CaAgAu3P2 (Amm2)

This crystal was derived from CaAg4P2 (P42/mnm; itself a constructed crystal) by replacing 75% of the Ag by Au in an ordered pattern.

VASP relaxed the cell in r2SCAN, with PBE PAW potentials (P, Ca_sv, Ag, Au), a 450 eV cutoff, Gaussian smearing of 0.1 eV. That geometry also served for the hybrid HSE06 (VASP). A copy was also relaxed with PBEsol (GPAW) and the machine-learned potential PET-MAD-S 1.6.

Computing times, on virtual CPUs of a shared Intel Xeon server
Method | k-points | One run
r2SCAN (VASP) | 4×4×8 | not given
r2SCAN (GPAW) | 4×4×8 | 17 min on 8 CPUs
PBEsol (GPAW) | 4×4×8 | 2.5 min on 6 CPUs
HSE06 (VASP) | 4×4×8 | not given
PET-MAD-S 1.6 | n/a | under 1 s on 1 CPU
One run is the wall time to compute the 14-atom cell from scratch, at fixed geometry with those k-points, plus any analysis of its bands, orbitals and charges, which differs between methods. HSE06 (VASP) takes its exact exchange from every second k-point along each axis.

A machine-learned potential finds that this structure, once disturbed, distorts and gains at least 22 meV per atom. The formation energy's elemental references include orthorhombic P. HSE06 tends to make a metal's bands too wide and its moments too large, so a GGA is often nearer to measurement. The density of states is a broadened average over interpolated bands, and can be 20% or more from the value at the Fermi level itself.

The crystal is orthorhombic, Amm2 (No. 38), with a = 4.139 Å, b = 11.628 Å, c = 11.051 Å. Its sites are P 2a (0, 0, 0.2778), 2a (0, 0, 0.7359), 4e (1/2, 0.2383, 0.0123); Ca 2a (0, 0, 0.0097), 2b (1/2, 0, 0.4825); Ag 4d (0, 0.2072, 0.3540); Au 4d (0, 0.3315, 0.1112), 4e (1/2, 0.3785, 0.3304), 4e (1/2, 0.1218, 0.1891).

Method | Formation energy (eV/atom) | Volume per atom (Å³) | Density of states within 0.4 eV of E_F (states/eV per atom)
r2SCAN | −0.360 | 18.99 | 0.18
HSE06 | n/a | n/a | 0.13
PBEsol | −0.348 | 18.41 | 0.20
PET-MAD-S 1.6 | −0.373 | 19.02 | n/a

It has no band gap in r2SCAN. It has none in HSE06 either.

At 0 K, PET-MAD-S 1.6 finds a vibration that is very soft or unstable.